Relaxed structures from a DFT study of interstitial H in amorphous Ga2O3

They can include metastable forms and reference structures, such as a clean host or a free molecule. Learned potentials proposed many of the starting structures, and made any amorphous part.

A periodic cell (Ga72HO108, charge -1), relaxed in HSE06:
181
Lattice="12.9476 0 0 0 12.9476 0 0 0 12.9476" pbc="T T T"
Ga 2.18 1.086 0
O 2.694 7.087 0.242
O 10.492 0.428 0.282
O 12.109 6.031 0.264
Ga 2.056 8.801 0.284
Ga 12.295 10.197 0.439
O 6.022 11.63 0.393
Ga 9.161 4.785 0.537
Ga 6.447 5.898 0.527
O 4.28 9.669 0.503
O 0.45 0.916 0.615
Ga 6.228 9.749 0.841
Ga 7.034 2.504 0.885
O 0.174 3.642 0.867
O 8.162 9.627 0.98
O 10.408 3.557 1.071
O 3.661 3.862 1.077
O 7.433 4.395 1.07
Ga 3.307 11.12 1.131
Ga 3.567 5.725 1.392
O 5.599 1.439 1.483
Ga 10.121 1.793 1.452
O 9.387 6.359 1.491
Ga 11.181 6.867 1.612
O 6.711 7.394 1.595
O 10.464 8.595 1.655
O 1.938 9.999 1.736
O 2.687 1.503 1.762
Ga 8.51 7.98 1.942
Ga 5.671 12.617 1.932
Ga 0.343 1.922 2.151
O 8.395 1.882 2.186
Ga 4.213 2.545 2.243
O 12.025 10.76 2.195
Ga 0.46 4.793 2.258
O 2.084 5.657 2.506
O 11.51 1.284 2.592
O 3.96 12.111 2.553
O 5.985 9.735 2.678
O 4.838 6.044 2.783
O 12.218 6.132 2.95
Ga 5.387 7.945 3.01
O 3.542 8.131 3.033
Ga 10.634 9.795 3.062
O 7.002 12.276 3.143
O 5.717 3.377 3.181
O 0.927 0.389 3.268
O 0.749 3.289 3.365
Ga 0.045 11.758 3.428
Ga 2.78 0.451 3.482
Ga 7.877 0.889 3.602
O 8.243 8.552 3.714
Ga 2.358 9.425 3.657
O 9.29 10.92 3.699
Ga 5.997 5.038 3.814
Ga 7.401 10.389 3.771
Ga 2.644 6.695 3.915
O 3.867 1.892 3.96
O 7.571 5.802 4.247
O 1.317 7.958 4.173
O 11.397 8.597 4.2
O 11.296 3.231 4.318
O 1.375 10.833 4.293
Ga 11.155 1.364 4.375
Ga 12.699 7.116 4.52
O 9.449 0.725 4.639
H 10.504 3.732 4.668
O 11.639 12.09 4.688
O 5.717 7.755 4.837
O 6.954 1.71 4.976
Ga 5.29 2.61 4.971
Ga 0.053 3.653 5.081
Ga 7.625 7.448 5.139
O 0.556 5.463 5.242
Ga 8.908 4.774 5.291
O 3.49 9.81 5.286
O 2.685 0.049 5.398
O 6.551 10.294 5.432
Ga 9.754 11.738 5.354
O 5.487 4.476 5.545
O 3.114 5.921 5.462
O 9.414 6.884 5.816
Ga 10.552 8.322 5.823
Ga 2.382 11.207 5.918
O 12.156 1.356 6.003
O 1.634 3.149 6.098
Ga 5.046 9.067 6.061
O 9.948 9.979 6.235
O 8.1 12.369 6.157
Ga 8.225 1.248 6.325
O 12.088 7.397 6.286
Ga 2.569 1.593 6.45
Ga 12.247 12.492 6.442
Ga 4.607 5.734 6.543
O 4.394 2.022 6.558
Ga 1.909 4.977 6.608
O 11.995 4.039 6.72
O 0.74 11.575 6.927
O 7.341 7.611 6.987
Ga 6.797 11.373 6.968
O 9.575 2.207 7.104
O 8.247 4.846 7.173
Ga 12.116 5.818 7.234
O 10.599 12.214 7.179
Ga 11.355 2.486 7.346
O 4.604 7.427 7.298
O 7.177 2 7.683
O 3.472 4.78 7.702
O 5.597 9.935 7.716
O 3.071 11.074 7.733
Ga 8.933 6.527 7.763
Ga 5.48 1.474 7.917
O 5.612 12.564 7.914
O 0.847 5.698 8.031
Ga 9.903 10.664 7.98
O 1.815 0.966 8.097
Ga 8.484 3.354 8.248
Ga 7.474 8.972 8.201
O 10.737 6.101 8.35
O 8.055 10.726 8.281
O 9.357 8.421 8.385
Ga 1.719 12.072 8.486
Ga 4.579 11.252 8.791
O 12.091 1.798 8.894
Ga 5.074 7.22 9.051
O 10.115 3.624 9.21
O 4.492 2.251 9.312
Ga 3.662 3.935 9.288
O 5.494 5.454 9.326
O 10.961 10.207 9.447
Ga 0.909 1.839 9.522
O 1.741 3.482 9.478
O 8.6 6.122 9.636
O 6.592 8.129 9.561
O 7.421 3.467 9.842
Ga 0.817 5.071 9.78
O 0.723 11.31 9.807
Ga 10.292 8.524 9.957
O 3.263 12.387 9.974
Ga 10.644 2.103 10.117
Ga 10.435 5.36 10.091
Ga 7.097 5.21 10.188
O 8.973 1.267 10.282
O 4.064 7.762 10.53
O 5.271 10.766 10.508
Ga 4.161 0.929 10.618
O 12.234 4.805 10.703
O 11.358 7.305 10.677
Ga 11.94 11.229 10.667
O 6.001 0.556 10.808
O 11.144 12.866 10.822
O 1.362 6.479 10.902
Ga 7.248 2.055 10.998
O 3.481 4.675 10.982
O 1.023 0.88 11.084
Ga 7.367 7.88 11.186
O 8.934 8.763 11.221
Ga 1.858 11.499 11.309
Ga 3.181 6.456 11.501
Ga 4.434 9.375 11.518
Ga 6.432 11.861 11.528
O 2.535 9.743 11.632
O 11.575 2.403 11.669
O 8.282 11.636 11.684
Ga 9.347 0.251 11.802
O 7.249 6.168 11.826
Ga 12.75 7.047 11.814
O 3.456 1.98 11.923
O 9.967 4.815 11.851
O 6.208 8.92 12.131
Ga 12.249 0.718 12.164
O 6.058 3.118 12.172
O 10.877 10.344 12.224
O 0.167 11.418 12.25
Ga 4.33 3.663 12.312
Ga 9.102 10.127 12.445
Ga 11.724 4.085 12.544
O 8.029 1.522 12.595
O 2.845 12.28 12.729
O 4.761 5.751 12.859
O 0.204 8.578 12.936

A periodic cell (Ga72HO108, charge -1), relaxed in r2SCAN:
181
Lattice="12.9476 0 0 0 12.9476 0 0 0 12.9476" pbc="T T T"
Ga 2.16 1.099 0.079
O 0.238 8.616 0.152
O 10.52 0.478 0.3
O 2.609 7.009 0.35
Ga 2.105 8.768 0.399
O 5.933 11.541 0.386
O 0.328 4.005 0.481
Ga 9.171 4.797 0.463
O 4.263 9.536 0.524
Ga 12.308 10.239 0.479
Ga 6.416 5.902 0.596
O 0.395 1.107 0.688
Ga 7.042 2.517 0.846
Ga 6.23 9.618 0.882
O 10.474 3.612 1.02
O 8.166 9.687 1.041
O 3.81 3.843 1.087
O 7.45 4.394 1.076
Ga 3.356 11.07 1.166
O 5.616 1.425 1.448
Ga 10.114 1.865 1.437
O 9.392 6.365 1.427
Ga 11.201 6.932 1.433
Ga 3.627 5.707 1.469
O 6.739 7.523 1.454
O 10.441 8.628 1.64
O 2.691 1.492 1.838
Ga 8.539 7.984 1.922
O 2.028 9.956 1.868
Ga 5.673 12.59 1.884
Ga 0.485 4.773 2.086
O 8.386 1.918 2.184
O 12.02 10.768 2.245
Ga 4.255 2.525 2.275
Ga 0.22 1.692 2.397
O 2.192 5.379 2.596
O 5.201 5.941 2.624
O 3.991 12.096 2.578
O 12.369 6.233 2.66
O 5.9 9.666 2.728
O 11.343 1.373 2.766
Ga 5.367 7.85 3.053
O 3.506 7.868 3.124
Ga 10.61 9.794 3.07
O 6.983 12.215 3.107
O 5.803 3.316 3.217
O 0.934 0.255 3.345
O 0.345 3.298 3.296
Ga 2.825 0.416 3.51
Ga 7.799 0.858 3.54
Ga 0.025 11.627 3.588
O 8.19 8.472 3.708
Ga 2.373 9.284 3.723
O 9.238 10.862 3.725
Ga 6.276 4.952 3.822
Ga 7.362 10.312 3.781
O 3.856 1.919 3.994
Ga 2.364 6.524 4.009
O 1.175 7.9 4.145
O 11.341 8.621 4.246
O 7.921 5.65 4.281
O 1.374 10.707 4.397
Ga 10.76 1.784 4.462
O 10.669 3.589 4.547
Ga 12.496 7.025 4.454
O 9.339 0.651 4.608
H 10.876 5.913 4.555
O 11.617 11.93 4.795
O 5.758 7.571 4.866
O 6.894 1.624 4.96
Ga 5.291 2.616 5.002
Ga 12.767 3.73 5.071
O 0.573 5.456 5.105
Ga 9.591 5.068 5.164
Ga 7.676 7.368 5.174
O 3.5 9.716 5.313
Ga 9.752 11.732 5.33
O 2.732 0.016 5.412
O 5.613 4.486 5.547
O 3.099 5.818 5.48
O 6.529 10.169 5.455
O 12.023 1.565 5.872
O 9.436 7.075 5.944
Ga 2.365 11.173 5.946
O 1.52 3.107 6.034
Ga 10.64 8.462 5.952
Ga 5.04 8.936 6.093
O 8.048 12.267 6.181
Ga 8.15 1.139 6.298
O 12.149 7.467 6.343
Ga 2.533 1.594 6.442
O 9.936 10.069 6.367
Ga 12.172 12.693 6.421
Ga 4.614 5.687 6.516
O 4.354 2.058 6.575
Ga 1.899 4.873 6.609
O 11.949 4.177 6.765
O 9.52 2.181 6.924
O 8.728 4.78 6.895
O 0.675 11.764 6.92
O 7.275 7.501 7.037
Ga 6.715 11.292 6.975
O 10.514 12.433 7.184
O 4.568 7.357 7.333
Ga 11.258 2.618 7.408
Ga 12.158 5.956 7.367
O 7.117 1.981 7.617
O 3.498 4.668 7.665
O 5.531 9.871 7.74
Ga 8.937 6.521 7.769
O 2.966 11.028 7.758
Ga 5.42 1.44 7.923
O 5.529 12.524 7.893
O 0.919 5.711 8.02
Ga 9.789 10.944 8.026
O 1.885 0.997 8.143
Ga 8.458 3.322 8.083
Ga 7.473 8.913 8.228
O 7.956 10.706 8.335
O 10.768 6.181 8.494
O 9.288 8.331 8.482
Ga 1.643 12.102 8.501
O 12.137 1.693 8.789
Ga 4.501 11.205 8.79
O 10.162 3.391 9.037
Ga 5.067 7.147 9.089
Ga 3.716 3.942 9.309
O 4.501 2.218 9.361
O 5.442 5.347 9.351
Ga 0.919 1.857 9.547
O 1.738 3.499 9.484
O 8.523 5.816 9.489
O 10.731 10.409 9.491
O 6.613 8.023 9.586
O 7.447 3.371 9.739
Ga 0.84 5.095 9.794
O 0.682 11.316 9.844
Ga 10.309 5.071 9.947
Ga 10.372 8.589 9.926
O 3.213 12.351 10.01
Ga 10.684 1.843 10.059
O 8.947 1.134 10.255
Ga 7.027 5.063 10.27
O 12.013 8.162 10.408
O 12.145 4.872 10.533
O 5.213 10.726 10.486
Ga 4.154 0.872 10.646
O 4.076 7.706 10.583
Ga 11.909 11.212 10.697
O 5.998 0.48 10.825
O 11.155 12.908 10.829
Ga 7.266 1.969 10.93
O 1.405 6.45 10.941
O 3.478 4.62 11.026
O 1.029 0.912 11.142
Ga 7.393 7.844 11.222
O 9.057 8.585 11.323
Ga 1.843 11.479 11.349
Ga 4.419 9.336 11.522
Ga 6.416 11.755 11.529
O 11.6 2.432 11.56
Ga 3.2 6.401 11.607
O 9.857 4.675 11.716
Ga 12.826 7.274 11.721
O 2.511 9.72 11.691
O 8.276 11.575 11.706
O 7.237 6.117 11.832
Ga 9.328 0.202 11.852
O 3.493 1.91 11.991
O 6.114 3.155 12.077
O 6.285 9.025 12.066
Ga 12.263 0.773 12.19
Ga 4.35 3.59 12.3
O 10.869 10.427 12.281
O 0.15 11.501 12.304
Ga 11.749 4.176 12.369
Ga 9.111 10.061 12.468
O 8.033 1.504 12.575
O 11.8 6.236 12.823
O 2.795 12.26 12.813
O 4.739 5.835 12.861

A periodic cell (Ga72HO108, charge -1), relaxed in HSE06:
181
Lattice="12.9476 0 0 0 12.9476 0 0 0 12.9476" pbc="T T T"
Ga 2.165 1.104 0.083
O 0.259 8.619 0.143
O 10.524 0.501 0.299
O 2.68 7.029 0.336
Ga 2.121 8.77 0.392
O 5.958 11.56 0.384
O 0.316 4.039 0.5
Ga 9.182 4.795 0.466
O 4.274 9.577 0.515
Ga 12.319 10.233 0.474
Ga 6.439 5.893 0.551
O 0.402 1.143 0.679
Ga 7.043 2.51 0.845
Ga 6.233 9.65 0.869
O 10.471 3.609 1.021
O 7.456 4.389 1.047
O 8.164 9.661 1.018
O 3.785 3.823 1.094
Ga 3.349 11.082 1.161
Ga 10.115 1.869 1.45
O 9.387 6.361 1.43
O 5.63 1.423 1.473
Ga 3.641 5.683 1.462
Ga 11.189 6.925 1.461
O 6.734 7.482 1.466
O 10.431 8.618 1.656
O 2.701 1.479 1.84
Ga 8.527 7.976 1.922
O 2.04 9.953 1.862
Ga 5.68 12.587 1.893
Ga 0.484 4.79 2.107
O 8.387 1.911 2.186
O 12.027 10.755 2.242
Ga 4.261 2.515 2.279
Ga 0.224 1.697 2.396
O 2.186 5.427 2.585
O 3.995 12.096 2.572
O 5.15 5.948 2.664
O 12.356 6.239 2.698
O 5.928 9.663 2.711
O 11.352 1.368 2.765
Ga 5.393 7.852 3.042
O 3.535 7.916 3.131
Ga 10.618 9.788 3.071
O 6.992 12.215 3.108
O 5.787 3.326 3.228
O 0.937 0.247 3.32
O 0.344 3.303 3.296
Ga 2.825 0.412 3.509
Ga 7.803 0.856 3.545
Ga 0.025 11.627 3.58
O 8.185 8.462 3.704
Ga 2.389 9.311 3.727
O 9.243 10.842 3.736
Ga 6.235 4.962 3.843
Ga 7.368 10.304 3.784
O 3.865 1.902 3.992
Ga 2.45 6.565 3.988
O 1.225 7.904 4.161
O 11.363 8.616 4.241
O 7.888 5.634 4.3
O 1.376 10.717 4.395
Ga 10.782 1.733 4.47
H 10.795 5.861 4.535
Ga 12.554 7.057 4.463
O 9.338 0.637 4.61
O 10.684 3.534 4.576
O 11.617 11.924 4.787
O 5.769 7.594 4.859
O 6.899 1.628 4.959
Ga 5.288 2.61 5.005
Ga 12.722 3.739 5.06
O 0.529 5.451 5.134
Ga 9.563 5.027 5.156
Ga 7.675 7.36 5.175
O 3.502 9.737 5.319
Ga 9.748 11.723 5.338
O 2.706 0.022 5.409
O 3.082 5.814 5.48
O 6.53 10.178 5.451
O 5.579 4.483 5.559
O 12.02 1.521 5.892
O 9.427 7.093 5.945
Ga 10.641 8.453 5.935
O 1.508 3.101 6.023
Ga 2.362 11.18 5.952
Ga 5.042 8.946 6.087
O 8.05 12.269 6.188
Ga 8.14 1.138 6.305
O 12.143 7.453 6.328
Ga 2.519 1.597 6.44
O 9.96 10.063 6.365
Ga 12.172 12.656 6.423
Ga 4.583 5.673 6.541
O 4.346 2.04 6.571
Ga 1.869 4.867 6.588
O 11.951 4.146 6.78
O 9.512 2.16 6.949
O 8.729 4.768 6.887
O 0.68 11.745 6.928
O 7.281 7.496 7.04
Ga 6.72 11.288 6.977
O 10.519 12.407 7.183
Ga 12.152 5.934 7.34
O 4.566 7.36 7.321
Ga 11.254 2.589 7.401
O 7.106 1.991 7.613
O 3.462 4.659 7.669
O 5.529 9.879 7.731
Ga 8.956 6.517 7.754
O 2.976 11.046 7.762
Ga 5.415 1.438 7.92
O 5.541 12.525 7.899
O 0.904 5.702 8.015
Ga 9.802 10.921 8.025
O 1.862 0.996 8.142
Ga 8.457 3.319 8.088
Ga 7.497 8.9 8.22
O 7.969 10.689 8.316
O 10.771 6.162 8.473
O 9.305 8.33 8.485
Ga 1.648 12.101 8.505
O 12.118 1.698 8.803
Ga 4.512 11.209 8.789
O 10.151 3.396 9.045
Ga 5.072 7.169 9.075
O 4.479 2.209 9.349
Ga 3.657 3.909 9.301
O 5.45 5.378 9.312
Ga 0.899 1.853 9.546
O 1.711 3.5 9.503
O 8.536 5.818 9.47
O 10.745 10.413 9.499
O 6.613 8.047 9.58
O 7.439 3.379 9.744
Ga 0.826 5.111 9.789
O 0.684 11.326 9.849
Ga 10.314 5.074 9.943
Ga 10.377 8.6 9.932
O 3.217 12.355 10.018
Ga 10.675 1.863 10.068
Ga 7.024 5.089 10.219
O 8.949 1.15 10.271
O 11.999 8.123 10.41
O 12.142 4.893 10.543
O 5.222 10.736 10.491
Ga 4.152 0.877 10.649
O 4.083 7.712 10.578
Ga 11.913 11.234 10.706
O 5.996 0.492 10.822
O 11.154 12.919 10.846
Ga 7.262 1.982 10.94
O 3.497 4.623 11.005
O 1.406 6.444 10.952
O 1.014 0.92 11.139
Ga 7.391 7.861 11.211
O 9.049 8.605 11.31
Ga 1.844 11.478 11.35
Ga 4.424 9.345 11.52
Ga 6.422 11.776 11.526
O 11.595 2.454 11.56
Ga 3.209 6.401 11.587
O 9.872 4.705 11.723
Ga 12.824 7.27 11.731
O 2.523 9.727 11.693
O 8.28 11.585 11.713
O 7.23 6.128 11.793
Ga 9.329 0.215 11.86
O 3.484 1.919 11.985
O 6.1 3.124 12.098
O 6.27 9.005 12.076
Ga 12.262 0.807 12.188
Ga 4.35 3.603 12.306
O 10.875 10.42 12.285
O 0.155 11.491 12.303
Ga 11.751 4.196 12.375
Ga 9.116 10.068 12.462
O 8.03 1.503 12.578
O 2.785 12.267 12.812
O 4.755 5.765 12.855
O 11.808 6.251 12.854
